Relaxed surfaces of Pr2Zr2O7 (Fd-3m)

Miller indices refer to the conventional cell with roughly a = 10.8 Å. A slab's termination, or an adsorbate's site, needn't be the most stable one. Unless it was free, the lattice is the bulk crystal's, which may come from another functional.

A (210) slab (84 O, 24 Pr and 24 Zr atoms), relaxed in r2SCAN with the first 54 atoms held:
132
Lattice="10.764 0 0 0 24.0691 0 0 0 22.7807" pbc="T T F"
O 4.037 11.028 9.984
O 9.419 23.062 9.984
O 1.346 5.416 10.187
O 4.49 5.416 10.187
O 8.965 5.416 10.187
O 3.583 17.45 10.187
O 6.728 17.45 10.187
O 9.872 17.45 10.187
O 9.419 11.838 10.39
O 4.037 23.873 10.39
O 1.346 11.23 10.592
O 6.728 23.265 10.592
Pr 0 3.61 10.789
Zr 5.382 3.61 10.789
Zr 2.691 9.628 10.789
Pr 8.073 9.628 10.789
Zr 0 15.645 10.789
Pr 5.382 15.645 10.789
Pr 2.691 21.662 10.789
Zr 8.073 21.662 10.789
O 4.037 8.025 10.985
O 9.419 20.06 10.985
O 6.728 7.417 11.188
O 1.346 19.452 11.188
O 1.799 1.805 11.39
O 6.274 1.805 11.39
O 9.419 1.805 11.39
O 0.892 13.84 11.39
O 4.037 13.84 11.39
O 7.181 13.84 11.39
O 1.346 8.228 11.593
O 6.728 20.262 11.593
O 9.419 7.62 11.796
O 4.037 19.654 11.796
Pr 0 0 11.992
Zr 5.382 0 11.992
Pr 2.691 6.017 11.992
Zr 8.073 6.017 11.992
Zr 0 12.035 11.992
Pr 5.382 12.035 11.992
Zr 2.691 18.052 11.992
Pr 8.073 18.052 11.992
O 6.728 4.415 12.189
O 1.346 16.449 12.189
O 4.037 3.807 12.391
O 9.419 15.841 12.391
O 3.583 10.229 12.594
O 6.728 10.229 12.594
O 9.872 10.229 12.594
O 1.346 22.264 12.594
O 4.49 22.264 12.594
O 8.965 22.264 12.594
O 9.419 4.617 12.796
O 4.037 16.652 12.796
O 9.304 0.219 7.7
O 3.55 12.094 7.673
O 3.526 0.329 7.86
O 3.797 6.569 7.878
O 9.245 18.6 7.88
O 6.81 6.254 8.296
O 1.437 18.229 8.331
O 5.409 9.103 8.391
Zr 5.062 10.985 8.353
O 0.171 21.085 8.456
Zr 10.601 23.061 8.451
Pr 2.902 4.533 8.598
Zr 8.02 4.661 8.625
Zr 2.677 16.737 8.627
Pr 8.327 16.713 8.598
Pr 5.189 23.023 8.598
O 9.354 3.195 8.726
Pr 0.226 10.676 8.652
O 1.439 2.744 8.803
O 6.852 14.731 8.837
O 4.03 15.196 8.795
O 1.646 9.078 9.043
O 9.515 9.155 9.024
O 4.054 21.167 9.014
Zr 5.156 7.114 9.099
Zr 10.597 19.249 9.127
O 7.064 21.097 9.079
O 6.728 3.369 9.169
O 1.376 15.428 9.208
Zr 2.63 1.235 9.419
O 6.726 11.676 9.405
O 9.471 14.71 9.437
Pr 8.172 1.296 9.476
O 4.043 2.76 9.53
Pr 2.756 13.376 9.477
Zr 7.952 13.355 9.625
O 1.282 23.595 9.744
Pr 0.041 7.367 9.946
Pr 5.51 19.599 9.851
Pr 0.041 20.313 12.835
Pr 5.51 8.081 12.93
O 1.282 4.085 13.037
Zr 7.952 14.324 13.156
O 4.043 0.85 13.25
Pr 8.172 2.315 13.305
O 9.471 12.969 13.344
Pr 2.756 14.303 13.304
Zr 2.63 2.376 13.362
O 6.726 16.004 13.376
O 6.728 0.242 13.611
O 1.376 12.251 13.573
O 7.064 6.582 13.702
Zr 10.597 8.43 13.654
O 1.646 18.601 13.738
Zr 5.156 20.565 13.682
O 4.054 6.513 13.767
O 9.515 18.525 13.757
O 6.852 12.948 13.944
O 1.439 0.867 13.978
O 4.03 12.484 13.986
O 9.354 0.416 14.054
Pr 0.226 17.004 14.128
Pr 5.189 4.656 14.183
Zr 2.677 10.943 14.154
Pr 8.327 10.966 14.182
Zr 8.02 23.018 14.156
Pr 2.902 23.146 14.183
Zr 10.601 4.618 14.33
O 0.171 6.595 14.324
O 1.437 9.45 14.45
Zr 5.062 16.695 14.428
O 5.409 18.576 14.389
O 6.81 21.425 14.485
O 3.526 3.281 14.92
O 9.245 9.079 14.901
O 3.797 21.11 14.902
O 9.304 3.391 15.08
O 3.55 15.586 15.108

A (210) slab with H added as an adsorbate (1 H, 84 O, 24 Pr and 24 Zr atoms, net moment 1 μB), relaxed in r2SCAN with the first 71 atoms held:
133
Lattice="10.764 0 0 0 24.0691 0 0 0 22.7807" pbc="T T F"
O 3.55 12.094 6.423
O 9.304 0.219 6.45
O 3.526 0.329 6.61
O 3.797 6.569 6.628
O 9.245 18.6 6.63
O 6.81 6.254 7.046
O 5.409 9.103 7.141
Zr 5.062 10.985 7.103
O 1.437 18.229 7.081
O 0.171 21.085 7.206
Zr 10.601 23.061 7.201
Pr 2.902 4.533 7.348
Pr 8.327 16.713 7.348
Pr 5.189 23.023 7.348
Zr 8.02 4.661 7.375
Pr 0.226 10.676 7.402
Zr 2.677 16.737 7.377
O 9.354 3.195 7.476
O 4.03 15.196 7.545
O 1.439 2.744 7.553
O 6.852 14.731 7.587
Zr 5.156 7.114 7.849
O 1.646 9.078 7.793
O 9.515 9.155 7.774
O 7.064 21.097 7.829
O 4.054 21.167 7.764
O 6.728 3.369 7.919
Zr 10.597 19.249 7.877
O 1.376 15.428 7.958
Zr 2.63 1.235 8.169
Pr 8.172 1.296 8.226
O 6.726 11.676 8.155
Pr 2.756 13.376 8.227
O 9.471 14.71 8.187
O 4.043 2.76 8.28
Zr 7.952 13.355 8.375
O 1.282 23.595 8.494
Pr 5.51 19.599 8.601
Pr 0.041 7.367 8.696
O 4.037 11.028 8.734
O 9.419 23.062 8.734
O 1.346 5.416 8.937
O 4.49 5.416 8.937
O 8.965 5.416 8.937
O 3.583 17.45 8.937
O 6.728 17.45 8.937
O 9.872 17.45 8.937
O 9.419 11.838 9.14
O 4.037 23.873 9.14
O 1.346 11.23 9.342
O 6.728 23.265 9.342
Pr 0 3.61 9.539
Zr 5.382 3.61 9.539
Zr 2.691 9.628 9.539
Pr 8.073 9.628 9.539
Zr 0 15.645 9.539
Pr 5.382 15.645 9.539
Pr 2.691 21.662 9.539
Zr 8.073 21.662 9.539
O 4.037 8.025 9.735
O 9.419 20.06 9.735
O 6.728 7.417 9.938
O 1.346 19.452 9.938
O 1.799 1.805 10.14
O 6.274 1.805 10.14
O 9.419 1.805 10.14
O 0.892 13.84 10.14
O 4.037 13.84 10.14
O 7.181 13.84 10.14
O 1.346 8.228 10.343
O 6.728 20.262 10.343
O 9.37 7.731 10.604
O 4.007 19.771 10.613
Zr 5.374 0.05 10.667
Pr 2.789 6.076 10.7
Zr 10.718 12.107 10.682
Pr 8.135 18.198 10.705
Zr 2.702 18.223 10.818
Zr 8.011 6.14 10.86
O 1.349 16.439 10.935
Pr 0.114 0.106 10.99
O 6.728 4.398 10.981
Pr 5.356 12.116 11.106
O 4.032 3.898 11.151
O 9.417 15.861 11.203
O 9.412 4.567 11.32
O 9.819 10.304 11.301
O 4.04 16.574 11.319
O 4.467 22.325 11.315
O 3.657 10.205 11.415
O 9.109 22.207 11.418
O 6.807 10.264 11.478
O 1.454 22.273 11.538
Pr 5.452 8.252 11.642
Pr 0.074 20.323 11.637
O 1.275 4.066 11.87
O 6.651 16.047 11.943
O 4.075 0.956 11.974
Pr 8.08 2.294 11.973
Zr 2.616 2.394 11.951
O 9.426 12.998 11.989
Pr 2.661 14.376 11.978
Zr 7.971 14.433 11.971
O 6.755 0.181 12.286
O 1.331 12.22 12.277
Zr 10.536 8.534 12.405
Zr 5.195 20.602 12.418
O 4.104 6.583 12.511
O 6.988 6.615 12.517
O 1.656 18.65 12.505
O 9.515 18.607 12.5
O 9.367 0.468 12.837
O 1.499 0.986 12.789
O 6.841 13.011 12.762
Pr 5.378 4.841 12.885
Zr 2.604 10.954 12.918
O 3.928 12.499 12.894
Pr 0.126 16.956 12.858
Zr 8.069 22.994 12.892
Zr 10.433 4.66 12.976
O 10.654 6.601 13.021
Pr 8.38 11.116 12.985
Zr 5.02 16.702 13.005
O 5.28 18.624 12.995
Pr 3.029 23.165 12.986
O 1.43 9.396 13.232
O 6.88 21.419 13.211
O 9.015 3.55 13.731
O 9.246 9.166 13.682
O 3.54 15.639 13.728
O 3.942 21.233 13.726
O 3.647 3.321 13.774
H 3.377 3.049 14.653

A (210) slab with H added as an adsorbate (1 H, 84 O, 24 Pr and 24 Zr atoms, net moment 1 μB), relaxed in r2SCAN with the first 71 atoms held:
133
Lattice="10.764 0 0 0 24.0691 0 0 0 22.7807" pbc="T T F"
O 3.55 12.094 6.423
O 9.304 0.219 6.45
O 3.526 0.329 6.61
O 3.797 6.569 6.628
O 9.245 18.6 6.63
O 6.81 6.254 7.046
O 5.409 9.103 7.141
Zr 5.062 10.985 7.103
O 1.437 18.229 7.081
O 0.171 21.085 7.206
Zr 10.601 23.061 7.201
Pr 2.902 4.533 7.348
Pr 8.327 16.713 7.348
Pr 5.189 23.023 7.348
Zr 8.02 4.661 7.375
Pr 0.226 10.676 7.402
Zr 2.677 16.737 7.377
O 9.354 3.195 7.476
O 4.03 15.196 7.545
O 1.439 2.744 7.553
O 6.852 14.731 7.587
Zr 5.156 7.114 7.849
O 1.646 9.078 7.793
O 9.515 9.155 7.774
O 7.064 21.097 7.829
O 4.054 21.167 7.764
O 6.728 3.369 7.919
Zr 10.597 19.249 7.877
O 1.376 15.428 7.958
Zr 2.63 1.235 8.169
Pr 8.172 1.296 8.226
O 6.726 11.676 8.155
Pr 2.756 13.376 8.227
O 9.471 14.71 8.187
O 4.043 2.76 8.28
Zr 7.952 13.355 8.375
O 1.282 23.595 8.494
Pr 5.51 19.599 8.601
Pr 0.041 7.367 8.696
O 4.037 11.028 8.734
O 9.419 23.062 8.734
O 1.346 5.416 8.937
O 4.49 5.416 8.937
O 8.965 5.416 8.937
O 3.583 17.45 8.937
O 6.728 17.45 8.937
O 9.872 17.45 8.937
O 9.419 11.838 9.14
O 4.037 23.873 9.14
O 1.346 11.23 9.342
O 6.728 23.265 9.342
Pr 0 3.61 9.539
Zr 5.382 3.61 9.539
Zr 2.691 9.628 9.539
Pr 8.073 9.628 9.539
Zr 0 15.645 9.539
Pr 5.382 15.645 9.539
Pr 2.691 21.662 9.539
Zr 8.073 21.662 9.539
O 4.037 8.025 9.735
O 9.419 20.06 9.735
O 6.728 7.417 9.938
O 1.346 19.452 9.938
O 1.799 1.805 10.14
O 6.274 1.805 10.14
O 9.419 1.805 10.14
O 0.892 13.84 10.14
O 4.037 13.84 10.14
O 7.181 13.84 10.14
O 1.346 8.228 10.343
O 6.728 20.262 10.343
O 9.368 7.725 10.61
O 4.012 19.774 10.608
Zr 5.364 0.066 10.675
Pr 2.788 6.118 10.677
Zr 10.721 12.105 10.683
Pr 8.132 18.178 10.715
Pr 0.164 0.106 10.787
Zr 2.704 18.226 10.817
Zr 7.992 6.133 10.882
O 1.355 16.442 10.934
O 6.707 4.374 11.024
O 3.988 3.91 11.081
Pr 5.353 12.113 11.106
O 9.422 15.867 11.205
O 9.4 4.559 11.347
O 9.813 10.308 11.3
O 4.053 16.594 11.319
O 4.491 22.316 11.315
O 3.652 10.21 11.415
O 9.122 22.224 11.383
O 6.805 10.267 11.48
O 1.455 22.283 11.528
Pr 0.065 20.324 11.631
Pr 5.463 8.239 11.659
O 1.273 4.057 11.879
O 6.664 16.054 11.926
O 3.979 0.886 11.971
Pr 8.119 2.338 11.984
O 9.429 13.001 11.99
Pr 2.669 14.376 11.985
Zr 7.977 14.428 11.969
Zr 2.766 2.553 12.105
O 6.805 0.225 12.269
O 1.334 12.229 12.278
Zr 10.528 8.535 12.406
Zr 5.265 20.603 12.386
O 4.074 6.594 12.507
O 6.996 6.631 12.524
O 9.518 18.609 12.499
O 1.66 18.658 12.505
O 9.483 0.468 12.845
O 6.839 13.02 12.764
O 1.397 0.987 12.92
Pr 5.273 4.8 12.933
Zr 2.603 10.957 12.919
O 3.93 12.505 12.894
Pr 0.134 16.959 12.858
Zr 8.121 23.034 12.866
Zr 10.471 4.673 12.983
O 10.675 6.619 13.032
Pr 8.376 11.116 12.987
Zr 5.046 16.712 12.996
O 5.365 18.631 12.964
Pr 3.039 23.088 13.003
O 1.419 9.412 13.228
O 6.935 21.454 13.181
H 0.509 1.045 13.321
O 3.679 3.297 13.656
O 9.236 9.169 13.681
O 3.567 15.65 13.723
O 4.002 21.209 13.713
O 9.158 3.461 13.757

A (210) slab (84 O, 24 Pr and 24 Zr atoms), relaxed in r2SCAN with the first 71 atoms held:
132
Lattice="10.764 0 0 0 24.0691 0 0 0 22.7807" pbc="T T F"
O 3.55 12.094 6.423
O 9.304 0.219 6.45
O 3.526 0.329 6.61
O 3.797 6.569 6.628
O 9.245 18.6 6.63
O 6.81 6.254 7.046
O 5.409 9.103 7.141
Zr 5.062 10.985 7.103
O 1.437 18.229 7.081
O 0.171 21.085 7.206
Zr 10.601 23.061 7.201
Pr 2.902 4.533 7.348
Pr 8.327 16.713 7.348
Pr 5.189 23.023 7.348
Zr 8.02 4.661 7.375
Pr 0.226 10.676 7.402
Zr 2.677 16.737 7.377
O 9.354 3.195 7.476
O 4.03 15.196 7.545
O 1.439 2.744 7.553
O 6.852 14.731 7.587
Zr 5.156 7.114 7.849
O 1.646 9.078 7.793
O 9.515 9.155 7.774
O 7.064 21.097 7.829
O 4.054 21.167 7.764
O 6.728 3.369 7.919
Zr 10.597 19.249 7.877
O 1.376 15.428 7.958
Zr 2.63 1.235 8.169
Pr 8.172 1.296 8.226
O 6.726 11.676 8.155
Pr 2.756 13.376 8.227
O 9.471 14.71 8.187
O 4.043 2.76 8.28
Zr 7.952 13.355 8.375
O 1.282 23.595 8.494
Pr 5.51 19.599 8.601
Pr 0.041 7.367 8.696
O 4.037 11.028 8.734
O 9.419 23.062 8.734
O 1.346 5.416 8.937
O 4.49 5.416 8.937
O 8.965 5.416 8.937
O 3.583 17.45 8.937
O 6.728 17.45 8.937
O 9.872 17.45 8.937
O 9.419 11.838 9.14
O 4.037 23.873 9.14
O 1.346 11.23 9.342
O 6.728 23.265 9.342
Pr 0 3.61 9.539
Zr 5.382 3.61 9.539
Zr 2.691 9.628 9.539
Pr 8.073 9.628 9.539
Zr 0 15.645 9.539
Pr 5.382 15.645 9.539
Pr 2.691 21.662 9.539
Zr 8.073 21.662 9.539
O 4.037 8.025 9.735
O 9.419 20.06 9.735
O 6.728 7.417 9.938
O 1.346 19.452 9.938
O 1.799 1.805 10.14
O 6.274 1.805 10.14
O 9.419 1.805 10.14
O 0.892 13.84 10.14
O 4.037 13.84 10.14
O 7.181 13.84 10.14
O 1.346 8.228 10.343
O 6.728 20.262 10.343
O 9.371 7.743 10.612
O 4.026 19.773 10.586
Zr 5.365 0.067 10.671
Pr 2.791 6.031 10.702
Zr 10.704 12.092 10.701
Pr 8.182 18.273 10.707
Zr 2.74 18.26 10.768
Zr 7.98 6.105 10.884
O 1.371 16.464 10.894
Pr 0.218 0.194 10.985
O 6.723 4.377 11.009
O 4.007 3.909 11.081
Pr 5.323 12.073 11.118
O 9.42 4.591 11.34
O 9.806 10.326 11.296
O 9.435 15.805 11.273
O 4.081 16.56 11.293
O 4.482 22.308 11.334
O 3.649 10.233 11.425
O 9.091 22.139 11.429
O 6.796 10.26 11.472
O 1.475 22.269 11.538
Pr 0.081 20.378 11.639
Pr 5.459 8.195 11.662
O 1.28 4.087 11.849
Pr 2.61 14.334 11.911
Zr 7.929 14.387 11.909
O 4.089 0.936 11.981
Pr 8.095 2.295 11.981
Zr 2.7 2.477 12.145
O 9.462 13.022 12.095
O 6.768 0.168 12.273
O 1.333 12.224 12.271
O 6.596 15.909 12.304
Zr 10.537 8.481 12.379
O 4.074 6.578 12.52
O 7.006 6.636 12.522
O 9.613 18.563 12.498
O 1.729 18.693 12.495
Zr 5.19 20.642 12.456
O 9.376 0.438 12.836
O 1.521 0.965 12.814
O 6.849 12.957 12.757
Pr 5.245 4.74 12.939
Zr 2.6 10.947 12.933
O 3.91 12.544 12.906
Pr 0.359 17.005 12.875
Zr 8.082 22.996 12.886
Zr 10.473 4.651 12.982
O 10.716 6.61 13.048
Pr 8.372 11.055 12.985
O 5.197 18.593 12.992
Pr 3.033 23.211 13.011
Zr 4.845 16.717 13.064
O 1.408 9.433 13.222
O 6.881 21.395 13.249
O 3.102 15.85 13.645
O 3.649 3.31 13.674
O 9.102 3.495 13.731
O 9.245 9.127 13.661
O 3.936 21.233 13.76
